Relaxed structures from a DFT study of CH3CCHC(CH2)O adsorbed on Al/Co-terminated CoAl(110)

They can include metastable forms and reference structures, such as a clean host or a free molecule. Learned potentials proposed many of the starting structures, and made any amorphous part.

A slab (Al32C5Co32H6O), relaxed in rev-vdW-DF2 with the first 32 atoms held:
76
Lattice="9.8332 0 0 -3.2777 9.2708 0 0 0 22.5" pbc="T T F"
Al 0 0 6
Co 2.458 0 6
Al 4.917 0 6
Co 7.375 0 6
Co -0.819 2.318 6
Al 1.639 2.318 6
Co 4.097 2.318 6
Al 6.555 2.318 6
Al -1.639 4.635 6
Co 0.819 4.635 6
Al 3.278 4.635 6
Co 5.736 4.635 6
Co -2.458 6.953 6
Al 0 6.953 6
Co 2.458 6.953 6
Al 4.917 6.953 6
Co 0.819 1.159 8.007
Al 3.278 1.159 8.007
Co 5.736 1.159 8.007
Al 8.194 1.159 8.007
Al 0 3.477 8.007
Co 2.458 3.477 8.007
Al 4.917 3.477 8.007
Co 7.375 3.477 8.007
Co -0.819 5.794 8.007
Al 1.639 5.794 8.007
Co 4.097 5.794 8.007
Al 6.555 5.794 8.007
Al -1.639 8.112 8.007
Co 0.819 8.112 8.007
Al 3.278 8.112 8.007
Co 5.736 8.112 8.007
Al -0.003 0.011 10.015
Co 2.464 0.011 9.99
Co -0.822 2.327 9.978
Al 1.648 2.343 9.966
Co 4.102 2.304 9.993
Al 6.55 2.301 9.993
Al -1.635 4.636 10.039
Al 3.282 4.625 10.011
Co 5.735 4.628 10
Co 0.802 4.653 9.996
Al -0.006 6.959 10.034
Co 2.444 6.961 10.011
Al 4.921 6.954 10.029
Al 1.632 9.263 10.047
Co 4.105 9.254 10.006
Co -2.451 6.946 10.075
Co 0.856 1.292 11.86
Co 2.442 3.429 11.929
Co 7.348 3.407 11.909
Co 4.085 5.789 11.93
Co 5.757 1.166 11.95
Co 5.696 8.185 11.967
Al -1.627 8.264 12.046
Al 8.214 1.181 12.113
Al 4.876 3.444 12.121
Al -0.02 3.498 12.13
Al 1.694 5.709 12.067
Al 6.526 5.679 12.11
Co -0.738 5.798 12.074
Co 0.72 7.999 12.106
Al 3.249 8.125 12.097
Al 3.318 1.143 12.16
O -2.713 8.022 13.529
C 0.126 6.928 13.638
C -1.117 6.284 14.04
C 7.356 6.795 14.051
C 6.253 6.005 14.375
H 2.224 6.824 14.409
H 5.289 6.495 14.523
C 1.179 6.729 14.741
H -1.001 5.454 14.752
H 6.412 5.035 14.85
H 1.059 5.754 15.249
H 1.012 7.518 15.494

A slab (Al32C5Co32H6O), relaxed in rev-vdW-DF2 with the first 32 atoms held:
76
Lattice="9.8332 0 0 -3.2777 9.2708 0 0 0 22.5" pbc="T T F"
Al 0 0 6
Co 2.458 0 6
Al 4.917 0 6
Co 7.375 0 6
Co -0.819 2.318 6
Al 1.639 2.318 6
Co 4.097 2.318 6
Al 6.555 2.318 6
Al -1.639 4.635 6
Co 0.819 4.635 6
Al 3.278 4.635 6
Co 5.736 4.635 6
Co -2.458 6.953 6
Al 0 6.953 6
Co 2.458 6.953 6
Al 4.917 6.953 6
Co 0.819 1.159 8.007
Al 3.278 1.159 8.007
Co 5.736 1.159 8.007
Al 8.194 1.159 8.007
Al 0 3.477 8.007
Co 2.458 3.477 8.007
Al 4.917 3.477 8.007
Co 7.375 3.477 8.007
Co -0.819 5.794 8.007
Al 1.639 5.794 8.007
Co 4.097 5.794 8.007
Al 6.555 5.794 8.007
Al -1.639 8.112 8.007
Co 0.819 8.112 8.007
Al 3.278 8.112 8.007
Co 5.736 8.112 8.007
Co 2.435 0.002 10.028
Al 4.915 0.02 9.977
Co -0.806 2.308 9.987
Al 1.63 2.311 10.04
Co 4.082 2.33 9.986
Al 6.547 2.327 9.996
Co 0.828 4.622 9.979
Al 3.28 4.641 10.025
Al 8.191 4.625 9.987
Co 5.729 4.668 10.04
Al 0.001 6.946 9.99
Co 2.471 6.944 9.987
Al 4.914 6.948 10.046
Co 4.104 9.268 9.976
Co 7.358 6.954 10.078
Al 6.555 9.268 10.072
Co 5.698 1.179 11.92
Co 2.456 3.489 11.943
Co 7.37 3.484 11.909
Co -0.79 5.721 11.879
Co 0.866 8.144 11.867
Co 5.585 8.169 12.028
Co 0.767 1.174 12.096
Al 3.267 1.176 12.093
Al 8.115 1.208 12.055
Al -0.014 3.456 12.117
Al 4.935 3.47 12.077
Al 1.598 5.816 12.065
Co 4.027 5.828 12.054
Al -1.51 8.037 12.126
Al 3.21 8.18 12.051
Al 6.645 5.76 12.286
H 3.685 5.442 13.674
C 5.595 6.78 13.669
O -1.654 8.086 13.934
C -2.763 8.831 14.018
C 5.787 8.14 14.06
C 0.648 0.983 14.178
C 4.437 6.076 14.32
H -0.232 1.5 14.581
H 1.58 1.3 14.653
H 5.012 8.638 14.663
H 3.784 6.749 14.904
H 4.803 5.267 14.974

A slab (Al32C5Co32H6O), relaxed in rev-vdW-DF2 with the first 32 atoms held:
76
Lattice="9.8332 0 0 -3.2777 9.2708 0 0 0 22.5" pbc="T T F"
Al 0 0 6
Co 2.458 0 6
Al 4.917 0 6
Co 7.375 0 6
Co -0.819 2.318 6
Al 1.639 2.318 6
Co 4.097 2.318 6
Al 6.555 2.318 6
Al -1.639 4.635 6
Co 0.819 4.635 6
Al 3.278 4.635 6
Co 5.736 4.635 6
Co -2.458 6.953 6
Al 0 6.953 6
Co 2.458 6.953 6
Al 4.917 6.953 6
Co 0.819 1.159 8.007
Al 3.278 1.159 8.007
Co 5.736 1.159 8.007
Al 8.194 1.159 8.007
Al 0 3.477 8.007
Co 2.458 3.477 8.007
Al 4.917 3.477 8.007
Co 7.375 3.477 8.007
Co -0.819 5.794 8.007
Al 1.639 5.794 8.007
Co 4.097 5.794 8.007
Al 6.555 5.794 8.007
Al -1.639 8.112 8.007
Co 0.819 8.112 8.007
Al 3.278 8.112 8.007
Co 5.736 8.112 8.007
Al 4.928 0.01 10.021
Co 7.374 0.006 9.989
Al 9.823 0.011 10.036
Co -0.797 2.306 10.015
Al 1.642 2.311 10.025
Co 4.093 2.314 10.007
Al 6.564 2.321 9.995
Al -1.637 4.642 10.043
Co 0.805 4.642 10.001
Al 3.285 4.634 10.003
Co 5.742 4.622 9.983
Al 4.912 6.942 9.975
Co -2.459 6.956 10.015
Al 0 6.957 10.022
Co 2.454 6.965 9.992
Co -0.803 9.254 10.056
Co 5.774 1.217 11.922
Co 7.351 3.437 11.941
Co 2.459 3.501 11.919
Co 4.119 5.812 11.912
Co 5.638 8.047 11.906
Co -0.741 5.849 12.006
Co 0.88 8.091 12.007
Al 8.217 1.135 12.142
Co 0.857 1.21 12.068
Al 3.316 1.156 12.149
Al -0.035 3.523 12.084
Al 4.902 3.496 12.148
Al 6.536 5.74 12.09
Al 1.715 5.787 12.068
Al 3.266 8.119 12.103
Al -1.832 8.157 12.062
O -1.147 7.246 13.515
C 1.758 1.044 13.818
C -0.097 8.176 13.756
C 1.2 7.637 14.005
C 2.722 0.194 14.332
H 1.241 6.593 14.348
H 1.659 3.126 14.462
H 1.913 8.279 14.533
C 1.321 2.129 14.797
H 0.225 2.177 14.864
H 3.144 0.423 15.321
H 1.718 1.943 15.811

A slab (Al32C5Co32H6O), relaxed in rev-vdW-DF2 with the first 32 atoms held:
76
Lattice="9.8332 0 0 -3.2777 9.2708 0 0 0 22.5" pbc="T T F"
Al 0 0 6
Co 2.458 0 6
Al 4.917 0 6
Co 7.375 0 6
Co -0.819 2.318 6
Al 1.639 2.318 6
Co 4.097 2.318 6
Al 6.555 2.318 6
Al -1.639 4.635 6
Co 0.819 4.635 6
Al 3.278 4.635 6
Co 5.736 4.635 6
Co -2.458 6.953 6
Al 0 6.953 6
Co 2.458 6.953 6
Al 4.917 6.953 6
Co 0.819 1.159 8.007
Al 3.278 1.159 8.007
Co 5.736 1.159 8.007
Al 8.194 1.159 8.007
Al 0 3.477 8.007
Co 2.458 3.477 8.007
Al 4.917 3.477 8.007
Co 7.375 3.477 8.007
Co -0.819 5.794 8.007
Al 1.639 5.794 8.007
Co 4.097 5.794 8.007
Al 6.555 5.794 8.007
Al -1.639 8.112 8.007
Co 0.819 8.112 8.007
Al 3.278 8.112 8.007
Co 5.736 8.112 8.007
Al 0.019 0.008 9.999
Co 2.48 0.005 10.013
Co -0.806 2.306 9.985
Co 4.087 2.333 10.018
Al 6.568 2.309 10.001
Co 0.824 4.604 9.978
Co 5.716 4.644 10.022
Al 8.182 4.619 9.977
Al 3.286 4.651 10.041
Al -0.018 6.968 10.006
Co 2.472 6.957 10.043
Al 4.92 6.951 10.027
Co 7.368 6.951 9.982
Al 1.634 9.268 10.038
Co 4.107 9.262 9.996
Al 1.652 2.319 10.051
Co 5.759 1.173 11.925
Co 7.398 3.475 11.921
Co -0.897 5.739 11.875
Al 1.465 5.785 11.918
Co 5.803 8.135 11.897
Co 0.825 1.144 11.959
Co 0.778 8.078 12.043
Al 3.285 1.177 12.134
Al 8.209 1.169 12.142
Al -0.021 3.439 12.098
Al 4.994 3.43 12.078
Co 2.518 3.61 12.112
Co 4.221 5.722 12.133
Al 6.59 5.782 12.14
Al -1.635 8.098 12.112
Al 3.292 8.183 12.093
C 3.619 4.308 13.548
O 3.507 6.989 13.548
C 2.344 4.974 13.899
C 2.34 6.421 13.95
C 1.202 7.268 14.091
H 5.208 3.078 14.5
H 0.306 6.788 14.495
H 1.399 8.271 14.482
H 1.66 4.486 14.607
C 4.354 3.731 14.752
H 3.653 3.138 15.365
H 4.745 4.557 15.372
